NaSc3HgSb4 (P-43m)

This crystal was built from NaY3HgP4 (P-43m; itself a randomly generated crystal) by replacing Y by Sc, then replacing P by Sb.

PBE: plane-wave DFT, gave the structure
B3LYP: hybrid DFT, at the PBE geometry
r2SCAN+SOC: meta-GGA DFT, relaxed for itself
SevenNet-0: machine-learned potential, relaxed for itself

Computing times, on virtual CPUs of a shared Intel Xeon (Granite Rapids) server
Method | k-points | One run
PBE | 5×5×5 | 60 s on 1 CPU
r2SCAN+SOC | 5×5×5 | 3.7 min on 2 CPUs
B3LYP | 3×3×3 | 3.9 min on 1 CPU
SevenNet-0 | n/a | under 1 s on 1 CPU
One run is the wall time to compute the 9-atom cell from scratch, at fixed geometry with those k-points, plus any analysis of its bands, orbitals and charges, which differs between methods.

The crystal is cubic (P-43m). Its primitive cell in extended XYZ format, in Å:
9
Lattice="-4.7641 2.7505 3.8899 0 -5.5011 3.8899 4.7641 2.7505 3.8899" pbc="T T T"
Na 0 0 5.835
Sb -2.393 -1.381 6.812
Sb 0 0 2.904
Sb 2.393 -1.381 6.812
Sb 0 2.763 6.812
Sc -2.382 -1.375 3.89
Sc 0 2.751 3.89
Sc 2.382 -1.375 3.89
Hg 0 0 0

Hg has 4 Sb at 2.90 Å.

Property | PBE | B3LYP | r2SCAN+SOC | SevenNet-0
Band gap (eV) | 0.34 | 1.25 | n/a | n/a
Formation energy (eV/atom) | −0.299 | n/a | −0.454 | −0.263
Volume per atom (Å³) | 33.98 | n/a | 33.23 | 34.67
Bulk modulus (GPa) | 37 | n/a | 41 | 34
Harmonic-mean electron mass (m_e) | 0.116 | n/a | n/a | n/a
Harmonic-mean hole mass (m_e) | 0.43 | n/a | n/a | n/a
Shear modulus (GPa) | 10 | n/a | 12 | 8
Highest TO phonon at Γ (cm⁻¹) | 247 | n/a | 258 | 230

In PBE the gap is indirect; the valence edge is mainly Sb p and Sc d; the conduction edge is mainly Sc d and Hg s.

At 0 K, PBE finds no imaginary vibration at the zone centre.